Relaxed point defects in BiSbTe3 (R3m)

Each is one defect in a periodic cell, named by the atoms that it adds and removes. Nearby atoms may have rearranged, and its site needn't be the most stable one. Unless it was free, the lattice is the bulk crystal's, which may come from another functional.

One interstitial O atom (Bi10OSb10Te30), loosely relaxed in HSE06:
51
Lattice="10.8446 -3.7567 0 -4.3378 2.5045 -10.417 0 15.0267 0" pbc="T T T"
Bi -4.26 2.523 -10.358
Bi -2.227 6.301 -10.407
Bi 2.13 6.256 -10.415
Bi 4.155 2.458 -10.231
Bi 2.248 13.734 -10.13
O 1.869 2.069 -9.728
Te 4.263 5.023 -8.667
Te -0.076 5.058 -8.732
Te -2.215 8.797 -8.696
Te 2.139 8.761 -8.708
Te 6.502 8.766 -8.709
Te -2.101 16.311 -8.712
Te 6.577 1.272 -8.646
Te 4.397 12.416 -8.639
Te -0.036 12.479 -8.644
Te 2.551 1.011 -8.078
Te 4.311 -0.007 -5.713
Te -2.172 3.752 -5.695
Te 0.006 7.532 -5.658
Te 2.129 3.783 -5.639
Te 6.484 3.826 -5.638
Te 4.329 7.533 -5.585
Te 6.551 11.248 -5.607
Te -2.173 11.284 -5.599
Te 2.188 11.268 -5.613
Te -0.034 14.983 -5.632
Sb 8.656 2.532 -4.058
Sb 4.34 2.566 -4.053
Sb 6.63 -1.288 -3.957
Sb -0.052 2.524 -4.009
Sb 2.104 6.266 -3.976
Sb -0.021 10.03 -3.975
Sb 8.716 10.02 -3.989
Sb 4.344 10.05 -3.984
Sb 2.195 13.748 -3.995
Sb 6.472 6.32 -3.946
Te 8.631 -2.466 -2.06
Te 2.05 1.312 -2.109
Te 6.511 1.315 -2.147
Te -0.115 5.001 -2.053
Te 4.315 5.016 -2.089
Te 8.669 4.997 -2.092
Te 4.348 12.548 -2.075
Te 2.135 8.762 -2.037
Te 6.492 8.836 -1.961
Te 0.018 12.525 -2.041
Bi 4.281 0.142 -0.209
Bi 10.821 3.742 -0.019
Bi 4.341 7.504 -0.044
Bi 8.686 7.467 -0.039
Bi 2.208 11.268 -0.011

One interstitial O atom (Bi10OSb10Te30, charge -2), loosely relaxed in HSE06:
51
Lattice="10.8446 -3.7567 0 -4.3378 2.5045 -10.417 0 15.0267 0" pbc="T T T"
Bi 6.488 -1.246 -10.408
Bi 4.314 2.45 -10.39
Bi 4.355 10.023 -10.351
Bi 2.19 6.289 -10.329
Bi -0.006 10.011 -10.312
Bi 2.122 13.777 -10.336
Te 6.491 1.225 -8.691
Te -0.015 5.008 -8.661
Te 4.346 5 -8.676
Te 6.543 8.756 -8.676
Te -2.198 16.267 -8.704
Te 2.139 1.305 -8.61
Te -2.192 8.756 -8.635
Te 2.174 8.8 -8.579
Te 4.33 12.539 -8.614
Te -0.049 12.586 -8.602
Te 4.093 7.337 -5.818
Te -1.893 11.043 -5.762
Te 6.51 11.574 -5.731
Te 2.176 3.726 -5.564
Te 6.524 3.763 -5.552
Te 0.036 7.469 -5.573
Te 2.194 11.247 -5.602
Te 0.037 15.01 -5.614
Te 4.35 0.057 -5.541
Te -2.159 3.768 -5.548
O 6.517 8.744 -4.847
Sb 6.484 6.665 -4.278
Sb 4.674 9.806 -4.291
Sb 8.305 9.759 -4.25
Sb -0.044 2.413 -3.959
Sb 2.127 13.764 -3.987
Sb 6.498 -1.137 -3.895
Sb 4.351 2.577 -3.934
Sb 8.655 2.588 -3.935
Sb 2.111 6.185 -3.901
Sb 0.145 9.993 -3.929
Te 8.649 -2.524 -2.037
Te 2.158 1.237 -2.014
Te 6.511 1.319 -1.978
Te -0.012 4.98 -2.013
Te 8.692 5.039 -1.993
Te 4.368 5.058 -1.972
Te 2.247 8.724 -2.005
Te -0.007 12.498 -2.038
Te 4.359 12.506 -2.02
Te 6.535 8.809 -1.778
Bi -0.001 7.529 -0.06
Bi 4.34 -0.046 -0.005
Bi 2.212 3.782 -0.001
Bi 2.149 11.269 -0.045
